Relaxed point defects in Dy3Ni6Si2 (Im-3m)

Each is one defect in a periodic cell, named by the atoms that it adds and removes. Nearby atoms may have rearranged, and its site needn't be the most stable one. Unless it was free, the lattice is the bulk crystal's, which may come from another functional.

One interstitial He atom (Dy6HeNi12Si4, net moment 1.8 μB), relaxed in r2SCAN with the lattice free:
23
Lattice="4.3758 4.3758 -4.3758 4.3758 4.3758 4.3758 4.3758 -4.3758 4.3758" pbc="T T T"
Si 2.188 2.188 -2.188
Dy 4.376 4.376 -1.745
Ni 4.376 1.503 -1.503
He 0 0 0
Dy 2.631 0 0
Dy 6.12 0 0
Ni 2.873 2.873 0
Ni 5.879 2.873 0
Ni 5.879 5.879 0
Ni 4.376 -1.503 1.503
Ni 4.376 1.503 1.503
Ni 7.249 4.376 1.503
Dy 4.376 4.376 1.745
Si 2.188 -2.188 2.188
Si 2.188 2.188 2.188
Si 6.564 2.188 2.188
Ni 2.873 0 2.873
Ni 5.879 0 2.873
Ni 8.752 2.873 2.873
Dy 4.376 -1.745 4.376
Ni 7.249 1.503 4.376
Dy 4.376 1.745 4.376
Ni 5.879 0 5.879
